Relaxed point defects in Bi2Ti4O11 (C2/m)

Each is one defect in a periodic cell, named by the atoms that it adds and removes. Nearby atoms may have rearranged, and its site needn't be the most stable one. Unless it was free, the lattice is the bulk crystal's, which may come from another functional.

O in place of one Bi atom (Bi9O56Ti20, charge -2, atomic moments summing to 0.9 μB), loosely relaxed in r2SCAN:
85
Lattice="-6.9028 0 7.4618 -7.821 0 -7.4557 -7.3619 -9.4413 0.003" pbc="T T T"
O -12.432 -5.641 -7.057
Ti -14.303 -9.438 -5.801
O -13.837 -7.557 -5.681
O -11.056 -3.781 -4.966
O -11.069 -7.217 -4.854
O -8.457 -3.821 -4.864
O -15.811 -9.409 -4.836
O -12.913 -9.438 -4.253
O -13.061 -5.641 -4.167
Ti -12.783 -3.794 -3.982
Ti -12.801 -7.554 -3.941
Ti -17.122 -9.437 -3.47
Ti -9.763 -7.567 -3.526
Ti -9.706 -3.804 -3.483
O -17.003 -7.549 -3.205
O -9.625 -1.9 -3.239
O -9.582 -5.679 -3.149
O -14.133 -7.598 -2.644
O -14.073 -3.643 -2.608
O -6.763 -1.843 -2.623
O -11.471 -3.832 -2.471
O -11.494 -0.024 -2.492
O -11.508 -7.633 -2.427
O -4.147 -1.821 -2.426
O -15.902 -5.636 -1.889
O -8.522 -3.805 -1.895
O -8.677 -7.577 -1.762
O -8.664 -0.002 -1.815
Ti -15.638 -7.561 -1.584
Ti -8.223 -5.697 -1.636
Ti -15.598 -3.741 -1.642
Ti -8.285 -1.876 -1.578
Bi -19.407 -7.348 -1.102
Bi -12.056 -1.959 -1.129
Bi -12.117 -9.408 -1.048
Bi -12.107 -5.65 -0.991
Bi -4.734 -3.691 -1.006
O -17.392 -7.333 -0.479
O -10.039 -2.122 -0.527
O -10.069 -5.656 -0.365
O -2.713 -0.003 -0.347
O -14.67 -7.465 -0.016
O -7.343 -5.681 0.008
O -14.707 -3.771 0
O -7.326 -1.985 -0.008
O -14.653 -0.027 -0.009
O -11.967 -7.533 0.4
O -11.991 -3.768 0.416
O -4.612 -1.909 0.405
O -11.987 -0.149 0.43
O -18.128 -9.394 0.975
Bi -9.931 -7.509 1.075
Bi -17.226 -5.764 1.08
Bi -9.892 -3.629 1.066
Bi -2.571 -1.912 1.084
Ti -13.84 -7.571 1.628
Ti -6.459 -5.669 1.617
Ti -13.832 -3.775 1.618
Ti -6.476 -1.888 1.629
O -13.404 -5.667 1.786
O -6.045 -3.784 1.78
O -13.458 -1.896 1.846
O -6.074 -0.007 1.758
O -10.583 -9.433 2.46
O -10.601 -5.683 2.504
O -15.325 -7.509 2.643
O -7.991 -5.674 2.599
O -10.627 -2.129 2.568
O -7.961 -1.946 2.648
O -12.464 -7.572 3.178
O -5.09 -1.881 3.175
O -12.567 -3.805 3.291
Ti -12.336 -5.664 3.463
Ti -12.363 -1.887 3.528
Ti -4.968 -0.006 3.493
Ti -9.316 -1.853 3.921
Ti -9.245 -5.639 3.962
O -16.512 -9.439 4.241
O -9.166 -3.771 4.294
O -6.315 -0.003 4.779
O -13.593 -5.812 4.87
O -11.019 -5.671 5.009
O -8.219 -1.867 5.671
Ti -7.78 -0.004 5.847
O -9.601 -3.748 7.088

O in place of one Bi atom (Bi9O56Ti20, charge -4, atomic moments summing to 0.9 μB), loosely relaxed in r2SCAN:
85
Lattice="-6.9028 0 7.4618 -7.821 0 -7.4557 -7.3619 -9.4413 0.003" pbc="T T T"
O -12.437 -5.745 -7.068
Ti -6.844 0 -5.895
O -13.908 -7.549 -5.678
O -11.096 -7.411 -4.962
O -11.062 -3.698 -4.997
O -8.441 -3.81 -4.89
O -8.417 0 -4.845
O -13.021 -5.626 -4.276
O -12.98 -9.439 -4.23
Ti -12.833 -7.525 -3.963
Ti -12.784 -3.783 -3.985
Ti -17.05 -9.437 -3.558
Ti -9.793 -7.681 -3.598
Ti -9.747 -3.836 -3.528
O -9.582 -5.707 -3.261
O -17.006 -7.527 -3.227
O -9.645 -1.912 -3.235
O -3.241 -0.001 -3.025
O -14.18 -7.51 -2.704
O -14.136 -3.688 -2.678
O -6.825 -1.933 -2.715
O -11.571 -7.307 -2.47
O -11.504 -3.928 -2.526
O -11.414 -0.002 -2.471
O -15.957 -9.44 -1.879
O -15.998 -5.618 -1.866
O -8.64 -3.818 -1.864
O -8.733 -7.609 -1.834
Ti -8.291 -5.705 -1.693
Ti -15.653 -3.729 -1.694
Ti -15.671 -7.554 -1.63
Ti -8.31 -1.879 -1.631
Bi -4.639 0 -1.192
Bi -19.412 -7.684 -1.025
Bi -12.16 -5.64 -1.033
Bi -4.793 -3.804 -1.032
Bi -12.06 -1.746 -1.029
O -17.37 -7.475 -0.459
O -10.014 -1.964 -0.468
O -10.048 -9.435 -0.351
O -10.105 -5.687 -0.398
O -14.655 -7.479 -0.081
O -7.366 -5.718 -0.057
O -14.73 -3.72 -0.06
O -7.294 -1.957 -0.084
O -7.485 -9.433 0.056
O -19.56 -9.439 0.293
O -11.981 -7.609 0.364
O -11.98 -3.699 0.391
O -4.622 -1.831 0.36
Bi -9.937 -7.499 1.027
Bi -17.28 -5.897 1.048
Bi -9.918 -3.547 1.035
Bi -2.581 -1.948 1.019
Ti -13.863 -7.546 1.584
Ti -6.472 -5.658 1.562
Ti -13.834 -3.785 1.559
Ti -6.498 -1.899 1.58
O -13.364 -5.661 1.693
O -5.998 -3.781 1.686
O -13.447 -1.891 1.773
O -6.184 0 1.865
O -10.614 -9.433 2.48
O -15.394 -7.321 2.495
O -10.607 -5.745 2.463
O -8.024 -2.12 2.497
O -10.634 -2.023 2.49
O -7.985 -5.624 2.57
O -12.527 -7.569 3.2
O -12.557 -3.812 3.173
O -5.155 -1.871 3.189
Ti -12.331 -5.662 3.471
Ti -12.378 -1.918 3.496
Ti -4.966 -0.002 3.487
O -15.66 -9.439 3.825
Ti -9.295 -5.599 3.928
Ti -9.337 -1.756 3.852
O -9.128 -3.732 4.2
O -13.677 -5.739 4.784
O -11.049 -5.513 4.933
O -11.119 -2.137 4.982
O -6.065 -0.006 5.045
O -8.278 -1.825 5.629
Ti -7.727 -0.001 5.836
O -9.643 -3.75 7.064

Ti in place of one O atom (Bi10O54Ti21, charge +2, atomic moments summing to 1.8 μB), loosely relaxed in r2SCAN:
85
Lattice="-6.9028 0 7.4618 -7.821 0 -7.4557 -7.3619 -9.4413 0.003" pbc="T T T"
O -12.436 -5.643 -7.063
Ti -6.771 -0.001 -6.022
O -13.785 -7.581 -5.688
O -11.045 -3.786 -4.997
O -8.434 -3.724 -4.832
O -8.328 -0.001 -4.773
O -12.958 -5.664 -4.211
Ti -12.69 -7.491 -3.995
Ti -12.805 -3.761 -3.968
Ti -9.724 -7.555 -3.474
Ti -9.745 -3.772 -3.495
Ti -9.912 -0.002 -3.483
Ti -14.603 -9.437 -3.242
O -17.017 -7.559 -3.172
O -9.611 -5.672 -3.236
O -9.653 -1.888 -3.177
O -14.152 -7.66 -2.683
O -6.794 -1.776 -2.688
O -14.097 -3.733 -2.63
O -11.494 -7.528 -2.452
O -11.494 -3.78 -2.457
O -4.132 -1.921 -2.458
O -11.562 -0.005 -2.464
O -8.682 -7.549 -1.769
O -15.989 -5.641 -1.811
O -8.632 -3.803 -1.811
O -8.616 -0.003 -1.75
Ti -8.23 -5.688 -1.63
Ti -15.593 -3.757 -1.623
Ti -15.724 -7.487 -1.508
Ti -8.362 -1.956 -1.507
Bi -19.477 -7.456 -1.057
Bi -12.115 -1.983 -1.058
Bi -12.112 -9.439 -0.988
Bi -12.162 -5.685 -1.022
Bi -4.792 -3.756 -1.031
O -10.081 -9.439 -0.364
O -17.427 -7.51 -0.365
O -10.076 -5.648 -0.361
O -10.064 -1.927 -0.365
O -7.457 -9.432 0.022
O -14.672 -7.506 -0.018
O -7.352 -5.677 0.002
O -14.711 -3.766 0.002
O -7.305 -1.942 -0.023
O -11.964 -7.546 0.38
O -11.972 -3.802 0.395
O -4.599 -1.9 0.377
O -11.958 0 0.393
Bi -9.911 -7.583 1.055
Bi -17.288 -5.544 1.063
Bi -9.92 -3.906 1.054
Bi -2.551 -1.862 1.058
Bi -9.891 -0.002 1.088
Ti -13.828 -7.547 1.638
Ti -6.463 -5.693 1.627
Ti -13.829 -3.754 1.634
Ti -6.462 -1.9 1.635
O -13.426 -9.44 1.762
O -13.419 -5.653 1.794
O -6.066 -3.789 1.796
O -13.326 -1.863 1.767
O -3.235 -0.002 2.425
O -17.953 -7.735 2.503
O -10.583 -5.65 2.46
O -10.595 -1.692 2.503
O -15.344 -7.576 2.621
O -7.972 -5.723 2.627
O -7.983 -1.862 2.613
O -12.457 -7.553 3.191
O -12.498 -3.774 3.246
O -5.1 -1.885 3.185
Ti -12.344 -5.682 3.487
Ti -12.233 -1.948 3.465
Ti -5.043 0.001 3.497
Ti -9.283 -5.668 3.96
Ti -9.263 -1.887 3.982
O -9.154 -3.773 4.219
O -9.168 -0.001 4.303
O -13.638 -5.706 4.827
O -6.341 -0.003 4.791
O -11.033 -5.666 4.999
O -8.224 -1.893 5.688
Ti -7.831 0 5.826
O -9.614 -3.796 7.099

Ti in place of one O atom (Bi10O54Ti21, charge +4), loosely relaxed in r2SCAN:
85
Lattice="-6.9028 0 7.4618 -7.821 0 -7.4557 -7.3619 -9.4413 0.003" pbc="T T T"
O -12.495 -5.625 -7.06
Ti -7.039 -0.007 -5.78
O -13.896 -7.595 -5.737
O -11.074 -3.84 -4.987
O -8.493 -3.634 -4.796
O -8.511 -0.112 -4.826
O -5.596 -0.014 -4.295
O -13.042 -5.718 -4.206
Ti -12.775 -3.883 -4.047
Ti -12.747 -7.626 -3.914
Ti -5.534 -1.852 -3.744
Ti -9.73 -7.567 -3.503
Ti -9.764 -3.758 -3.411
Ti -9.798 -0.008 -3.393
O -16.914 -7.558 -3.25
O -9.562 -5.661 -3.181
O -9.713 -1.876 -3.1
O -14.098 -7.673 -2.638
O -14.071 -3.589 -2.559
O -6.864 -1.764 -2.555
O -18.914 -9.345 -2.498
O -11.484 -7.603 -2.471
O -11.527 -3.821 -2.485
O -4.173 -1.855 -2.437
O -15.923 -5.651 -1.856
O -8.583 -7.566 -1.804
O -8.648 -3.774 -1.792
Bi -12.791 -1.816 -1.839
O -16.135 -9.42 -1.676
Ti -8.199 -5.681 -1.717
Ti -15.575 -7.546 -1.639
Ti -15.672 -3.771 -1.613
Ti -8.387 -1.88 -1.484
Bi -12.167 -9.338 -0.976
Bi -12.059 -5.548 -0.963
Bi -4.856 -3.676 -0.958
O -17.465 -7.395 -0.46
O -10.069 -9.426 -0.346
O -9.999 -5.713 -0.337
O -10.056 -1.953 -0.277
O -14.702 -7.48 -0.013
O -7.42 -5.415 0.043
O -14.847 -3.75 0.044
O -14.649 -0.079 -0.028
O -7.348 -2.069 0.053
O -11.976 -7.543 0.43
O -12.088 -3.809 0.434
O -4.637 -1.888 0.437
Bi -17.297 -9.13 0.93
Ti -11.441 -2.154 0.88
Bi -9.935 -7.671 1.11
Bi -17.276 -5.565 1.054
Bi -9.134 -4.275 1.092
Bi -2.56 -1.909 1.058
Ti -13.86 -7.489 1.607
Ti -6.356 -5.747 1.602
Ti -13.934 -3.768 1.634
Ti -6.481 -1.883 1.644
O -13.275 -1.861 1.685
O -13.432 -9.435 1.778
O -13.467 -5.613 1.831
O -6.041 -3.772 1.828
O -10.609 -9.426 2.47
O -17.946 -7.473 2.475
O -10.559 -5.599 2.484
O -8.009 -5.596 2.53
O -10.627 -1.969 2.507
O -15.314 -7.524 2.656
O -7.946 -1.943 2.698
O -12.479 -7.487 3.2
O -12.593 -3.718 3.296
Ti -12.335 -9.288 3.355
Ti -12.288 -5.544 3.443
O -4.995 -1.884 3.361
Ti -9.286 -5.679 4.015
Ti -9.28 -1.885 3.979
O -9.167 -3.781 4.279
O -9.145 0 4.256
O -6.279 -0.152 4.812
O -13.534 -5.716 4.909
O -11.002 -5.712 4.987
O -8.247 -1.88 5.688
Ti -15.194 -9.429 5.864
Bi -11.688 -7.395 6.299
O -9.667 -3.77 7.082

Ti in place of one O atom (Bi10O54Ti21, charge +6), loosely relaxed in r2SCAN:
85
Lattice="-6.9028 0 7.4618 -7.821 0 -7.4557 -7.3619 -9.4413 0.003" pbc="T T T"
Bi -10.249 -2.162 -6.366
Ti -6.752 -0.004 -6.132
O -13.874 -7.574 -5.699
O -15.686 -9.433 -5.094
O -11.101 -7.324 -4.952
O -8.615 -3.757 -4.968
O -11.151 -3.742 -4.995
O -5.227 0 -4.479
O -13.114 -5.653 -4.213
Ti -12.87 -7.564 -3.973
Ti -12.848 -3.797 -4.044
Ti -9.489 0 -3.793
Ti -9.863 -3.687 -3.467
Ti -9.798 -7.441 -3.409
O -16.969 -7.591 -3.319
O -9.591 -1.858 -3.331
O -9.532 -5.606 -3.211
O -14.17 -7.785 -2.731
O -6.804 -1.649 -2.728
O -11.517 -7.473 -2.483
O -14.069 -3.764 -2.516
O -11.551 -3.752 -2.508
O -4.155 -1.975 -2.488
O -11.657 -0.006 -2.508
O -8.572 -7.588 -1.916
O -8.798 -0.001 -1.87
O -16.03 -5.723 -1.775
O -8.663 -3.72 -1.78
Ti -15.58 -7.572 -1.589
Ti -8.353 -5.586 -1.633
Ti -15.714 -3.856 -1.633
Ti -8.217 -1.87 -1.593
Bi -12.895 -2.42 -1.14
Bi -12.173 -5.861 -1.013
Bi -4.811 -3.582 -1.012
Ti -10.643 -0.004 -0.995
Bi -4.916 -0.001 -0.677
O -17.37 -7.737 -0.426
O -10.045 -5.696 -0.442
O -10.001 -1.712 -0.433
O -2.697 -0.003 -0.346
O -14.551 -7.547 -0.093
O -7.313 -5.959 -0.059
O -14.68 -3.481 -0.059
O -7.187 -1.896 -0.095
O -4.701 -5.619 0.326
O -12.068 -3.819 0.329
O -11.949 -0.012 0.3
O -11.901 -7.508 0.464
O -4.535 -1.935 0.464
Bi -17.372 -5.89 0.919
Bi -10.015 -3.546 0.915
Bi -9.791 -7.278 1.098
O -5.947 -0.002 1.593
Ti -13.934 -7.569 1.684
Ti -6.576 -5.679 1.69
Ti -13.938 -3.768 1.688
Ti -6.576 -1.876 1.683
O -13.552 -5.685 1.831
O -6.198 -3.76 1.832
O -13.431 -1.871 1.769
Bi -17.412 -9.44 1.851
O -3.148 0.001 2.397
O -15.51 -7.707 2.519
O -10.692 -5.704 2.468
O -8.154 -5.706 2.497
O -10.648 -2.113 2.504
O -8.154 -1.735 2.512
O -12.659 -3.788 3.245
O -12.698 -7.641 3.32
O -5.341 -1.799 3.321
Ti -4.738 -0.002 3.25
Ti -12.391 -5.647 3.418
Ti -12.413 -1.88 3.486
Ti -9.41 -5.76 3.998
Ti -9.343 -2.006 4.049
O -9.072 -3.84 4.24
O -9.322 0 4.189
O -13.61 -5.684 4.945
O -11.093 -5.686 4.957
O -8.112 -1.855 5.534
Ti -8.205 -0.002 5.987
Bi -12.436 -7.021 6.331
O -9.585 -3.741 7.014
O -6.721 -0.007 7.126

Ti in place of one O atom (Bi10O54Ti21, charge +3, atomic moments summing to 0.9 μB), loosely relaxed in r2SCAN:
85
Lattice="-6.9028 0 7.4618 -7.821 0 -7.4557 -7.3619 -9.4413 0.003" pbc="T T T"
O -12.437 -5.644 -7.062
Ti -6.737 -0.002 -6.091
O -13.789 -7.593 -5.678
O -11.048 -3.782 -4.993
O -8.44 -3.706 -4.838
O -15.64 -9.44 -4.699
O -12.962 -5.653 -4.215
Ti -12.685 -7.47 -3.991
Ti -12.809 -3.756 -3.974
Ti -9.723 -7.545 -3.474
Ti -9.741 -3.766 -3.499
Ti -10.042 0 -3.465
Ti -14.59 -9.437 -3.249
O -17.031 -7.579 -3.175
O -9.604 -5.664 -3.24
O -9.666 -1.866 -3.182
O -14.134 -7.667 -2.673
O -6.772 -1.766 -2.678
O -14.089 -3.727 -2.624
O -11.487 -7.524 -2.453
O -11.49 -3.774 -2.46
O -4.125 -1.926 -2.459
O -11.581 -0.007 -2.45
O -8.684 -7.547 -1.764
O -15.984 -5.644 -1.823
O -8.623 -3.797 -1.824
O -8.598 -0.003 -1.802
Ti -8.224 -5.685 -1.628
Ti -15.589 -3.759 -1.624
Ti -15.724 -7.483 -1.516
Ti -8.362 -1.96 -1.515
Bi -19.474 -7.399 -1.047
Bi -12.15 -5.701 -1.022
Bi -4.787 -3.735 -1.029
Bi -12.113 -2.04 -1.048
Bi -12.106 -9.438 -0.95
O -17.419 -7.505 -0.372
O -10.069 -5.645 -0.358
O -10.054 -1.93 -0.374
O -10.071 -9.439 -0.348
O -7.459 -9.437 0.031
O -14.678 -7.518 -0.024
O -7.345 -5.691 0.002
O -14.706 -3.753 0.002
O -7.311 -1.934 -0.03
O -11.956 -7.543 0.386
O -11.975 -3.801 0.396
O -4.591 -1.903 0.382
O -11.96 -0.001 0.403
Bi -9.888 -7.536 1.037
Bi -2.527 -1.909 1.036
Bi -17.289 -5.552 1.067
Bi -9.924 -3.896 1.061
Bi -9.888 0 1.081
Ti -13.836 -7.534 1.631
Ti -6.466 -5.699 1.63
Ti -13.83 -3.747 1.633
Ti -6.472 -1.912 1.63
O -13.432 -5.65 1.793
O -6.079 -3.793 1.796
O -13.331 -1.854 1.776
O -6.061 0.001 1.759
O -3.22 -0.003 2.442
O -17.949 -7.732 2.502
O -10.588 -5.655 2.464
O -10.592 -1.694 2.5
O -15.345 -7.586 2.62
O -7.978 -5.743 2.622
O -7.988 -1.851 2.609
O -12.468 -7.559 3.192
O -12.504 -3.787 3.242
O -5.112 -1.883 3.186
Ti -12.348 -5.689 3.481
Ti -12.228 -1.973 3.467
Ti -5.099 -0.002 3.485
Ti -9.281 -5.673 3.958
Ti -9.266 -1.893 3.983
O -9.145 -3.78 4.213
O -9.164 0 4.307
O -13.63 -5.715 4.834
O -6.349 -0.002 4.808
O -11.031 -5.67 4.996
O -8.227 -1.896 5.691
Ti -7.856 -0.001 5.821
O -9.61 -3.797 7.099

Ti in place of one O atom (Bi10O54Ti21, charge +5, atomic moments summing to 0.8 μB), loosely relaxed in r2SCAN:
85
Lattice="-6.9028 0 7.4618 -7.821 0 -7.4557 -7.3619 -9.4413 0.003" pbc="T T T"
O -12.499 -5.625 -7.075
O -13.879 -7.624 -5.759
Ti -7.103 -0.019 -5.741
O -11.069 -3.821 -4.993
O -8.612 -0.125 -4.877
O -8.468 -3.6 -4.789
O -12.997 -5.731 -4.264
O -5.723 -0.001 -4.217
Ti -12.79 -3.882 -4.066
Ti -12.701 -7.632 -3.977
Ti -5.526 -1.855 -3.757
Ti -9.738 -7.558 -3.429
Ti -9.757 -3.75 -3.427
Ti -9.842 -0.014 -3.375
O -16.883 -7.557 -3.242
O -9.511 -5.664 -3.229
O -9.746 -1.881 -3.113
O -14.005 -7.543 -2.565
O -14.071 -3.638 -2.564
O -18.927 -9.336 -2.489
O -11.451 -7.596 -2.49
O -11.53 -3.856 -2.503
O -6.857 -1.891 -2.541
O -4.178 -1.877 -2.405
O -16.035 -9.43 -1.804
O -8.547 -7.558 -1.814
O -15.963 -5.662 -1.802
Bi -12.774 -1.852 -1.814
Ti -15.549 -7.551 -1.716
Ti -8.196 -5.666 -1.704
O -8.73 -3.77 -1.735
Ti -15.678 -3.76 -1.613
Ti -8.41 -1.879 -1.493
Bi -12.187 -9.359 -0.986
Bi -12.08 -5.536 -1.022
Bi -4.874 -3.633 -0.963
O -17.474 -7.514 -0.356
O -10.035 -5.748 -0.357
O -10.082 -9.412 -0.349
O -10.126 -1.692 -0.293
O -14.835 -7.794 0.047
O -7.432 -5.438 0.04
O -14.847 -3.734 0.043
O -14.611 -0.104 -0.027
O -7.409 -1.924 0.074
O -12.05 -7.562 0.433
O -12.084 -3.802 0.376
O -4.668 -1.867 0.418
Ti -11.348 -2.198 0.908
Bi -17.312 -5.504 1.024
Bi -16.598 -8.962 1.072
Bi -9.976 -7.681 1.101
Bi -9.21 -4.319 1.093
Bi -2.586 -1.875 1.054
Ti -13.783 -7.476 1.6
Ti -6.376 -5.761 1.585
Ti -13.924 -3.731 1.62
Ti -6.482 -1.898 1.655
O -13.233 -1.84 1.697
O -13.519 -5.614 1.826
O -6.064 -3.782 1.806
O -6.094 -0.008 1.802
O -10.659 -9.425 2.465
O -17.914 -7.593 2.473
O -10.564 -5.615 2.49
O -8.009 -5.615 2.547
O -15.379 -7.656 2.557
O -10.633 -1.75 2.565
O -7.958 -1.908 2.702
O -12.544 -7.489 3.199
O -12.509 -3.716 3.224
O -5.008 -1.901 3.332
Ti -12.367 -9.321 3.373
Ti -12.306 -5.546 3.445
Ti -9.278 -5.669 4.026
Ti -9.306 -1.866 3.98
O -16.487 -9.438 4.294
O -9.174 -3.782 4.266
O -6.288 -0.173 4.816
O -13.536 -5.637 4.902
O -11.007 -5.766 4.981
O -8.248 -1.885 5.71
Ti -7.817 -0.004 5.873
Bi -11.664 -7.365 6.335
O -9.681 -3.756 7.077

Ti in place of one Bi atom (Bi9O55Ti21, charge +1), loosely relaxed in r2SCAN:
85
Lattice="-6.9028 0 7.4618 -7.821 0 -7.4557 -7.3619 -9.4413 0.003" pbc="T T T"
O -12.449 -5.626 -7.106
Ti -6.806 -0.005 -5.944
O -13.848 -7.548 -5.658
O -11.066 -7.304 -4.905
O -8.502 -3.838 -4.873
O -11.068 -3.738 -4.937
O -15.686 -9.439 -4.827
O -5.481 0 -4.291
O -13.059 -5.648 -4.184
Ti -12.777 -7.577 -3.995
Ti -12.771 -3.793 -4.021
Ti -16.994 -9.439 -3.607
Ti -9.724 -7.57 -3.543
Ti -9.807 -3.74 -3.467
O -16.886 -7.543 -3.24
O -9.521 -1.899 -3.239
O -9.592 -5.641 -3.135
O -14.084 -7.612 -2.639
O -6.726 -1.834 -2.647
O -14.062 -3.703 -2.521
O -18.739 -9.439 -2.385
O -11.471 -7.616 -2.441
O -11.521 -3.782 -2.446
O -4.111 -1.825 -2.445
O -8.628 -7.572 -1.847
O -16.085 -9.438 -1.739
O -16.003 -5.671 -1.729
O -8.64 -3.768 -1.722
Ti -15.552 -7.544 -1.612
Ti -8.354 -5.653 -1.623
Ti -15.726 -3.784 -1.622
Ti -8.19 -1.891 -1.61
Bi -12.837 -2.399 -1.111
Bi -12.112 -9.439 -1.045
Bi -12.069 -5.841 -1.016
Bi -4.707 -3.592 -1.019
Ti -10.613 0.001 -0.667
O -17.404 -7.662 -0.391
O -10.014 -5.765 -0.372
O -10.018 -1.768 -0.386
O -2.697 -0.002 -0.373
O -14.609 -7.517 -0.023
O -7.246 -5.944 -0.037
O -14.613 -3.491 -0.034
O -7.228 -1.931 -0.03
O -0.081 -0.019 0.028
O -11.991 -3.812 0.349
O -12.135 -0.003 0.268
O -11.93 -7.567 0.439
O -4.564 -1.876 0.44
Bi -17.285 -5.957 0.974
Bi -9.927 -3.475 0.969
Bi -9.854 -7.519 1.077
Bi -2.484 -1.902 1.071
Ti -13.819 -7.58 1.642
Ti -6.451 -1.87 1.639
Ti -6.509 -5.653 1.698
Ti -13.873 -3.792 1.704
O -13.413 -5.667 1.779
O -6.046 -3.779 1.781
O -13.394 -1.896 1.804
O -6.053 -0.003 1.869
O -10.612 -5.711 2.516
O -10.611 -2.126 2.549
O -3.198 -0.005 2.525
O -15.349 -7.458 2.596
O -8.045 -5.607 2.58
O -7.992 -1.982 2.581
O -12.498 -7.562 3.26
O -12.594 -3.796 3.267
O -5.139 -1.882 3.263
Ti -12.319 -5.656 3.432
Ti -12.32 -1.866 3.465
Ti -4.944 -0.004 3.572
Ti -9.265 -1.861 3.906
Ti -9.347 -5.697 3.986
O -16.481 -9.44 4.204
O -9.141 -3.798 4.32
O -13.581 -9.437 4.923
O -13.601 -5.742 4.933
O -11.063 -5.663 5.008
O -8.166 -1.868 5.601
Ti -15.184 -9.44 5.839
Bi -12.356 -7.04 6.346
O -9.553 -3.67 7.085

Bi in place of one O atom (Bi11O54Ti20, charge +1), loosely relaxed in r2SCAN:
85
Lattice="-6.9028 0 7.4618 -7.821 0 -7.4557 -7.3619 -9.4413 0.003" pbc="T T T"
O -12.434 -5.666 -7.014
O -13.913 -7.617 -5.693
Ti -7.22 -0.023 -5.737
O -11.119 -3.746 -4.96
O -11.073 -7.341 -4.918
O -8.566 -3.87 -4.924
O -15.978 -9.29 -4.73
O -5.453 -0.038 -4.488
O -13.066 -5.699 -4.173
Ti -12.828 -7.579 -3.956
Ti -12.803 -3.861 -3.98
Ti -9.791 -7.568 -3.521
Ti -9.729 -3.8 -3.488
Ti -17.285 -9.439 -3.337
O -9.579 -5.699 -3.222
O -9.616 -1.895 -3.231
O -17.125 -7.521 -3.08
O -14.172 -7.74 -2.733
O -6.787 -1.693 -2.605
O -11.466 -3.928 -2.482
O -14.013 -3.642 -2.549
O -11.536 -7.628 -2.449
O -4.169 -1.833 -2.434
O -11.592 -0.103 -2.402
O -15.856 -5.619 -1.924
O -8.562 -3.8 -1.879
O -8.71 -7.583 -1.795
O -16.126 -9.434 -1.674
Ti -15.605 -3.735 -1.656
Ti -15.65 -7.507 -1.63
Ti -8.259 -5.719 -1.638
Ti -8.334 -1.904 -1.608
Bi -12.302 -2.228 -1.157
Bi -12.109 -5.793 -1.06
Bi -19.375 -7.53 -0.977
Bi -4.795 -3.882 -0.971
Bi -4.805 -0.096 -1.026
O -10.116 -2.072 -0.508
O -17.241 -7.302 -0.394
O -10.081 -5.699 -0.391
O -2.772 -0.034 -0.34
O -14.577 -7.556 -0.058
O -7.349 -5.687 -0.02
O -14.718 -3.633 -0.016
O -7.346 -1.856 -0.001
O -0.098 -0.047 0.04
O -11.975 -7.536 0.443
O -12.057 -3.832 0.405
O -4.657 -1.927 0.444
Bi -11.341 -0.286 0.889
Bi -9.949 -3.775 1.014
Bi -15.831 -9.356 1.085
Bi -9.927 -7.576 1.134
Bi -17.232 -5.694 1.129
Bi -2.583 -1.944 1.058
Ti -13.614 -7.438 1.619
Ti -6.515 -5.761 1.602
Ti -13.906 -3.743 1.624
Ti -6.344 -1.989 1.649
O -13.461 -5.631 1.825
O -6.149 -3.832 1.833
O -6.064 -0.002 1.772
O -13.66 -1.889 1.963
O -10.658 -9.409 2.547
O -15.35 -7.655 2.516
O -10.623 -5.701 2.474
O -8.028 -1.706 2.511
O -8.043 -5.812 2.559
O -10.67 -2.246 2.593
O -12.487 -7.539 3.211
O -5.155 -1.909 3.2
O -12.681 -3.784 3.302
Ti -5.048 -0.007 3.536
Ti -12.321 -5.619 3.563
Ti -12.422 -1.954 3.578
Ti -9.274 -5.633 3.945
Ti -9.362 -1.904 3.934
O -8.953 -3.749 4.139
O -9.205 -0.007 4.199
O -6.372 -0.012 4.823
O -13.625 -5.771 4.865
O -10.978 -5.34 4.928
O -8.273 -1.876 5.651
Ti -7.873 -0.014 5.845
O -9.622 -3.763 7.076
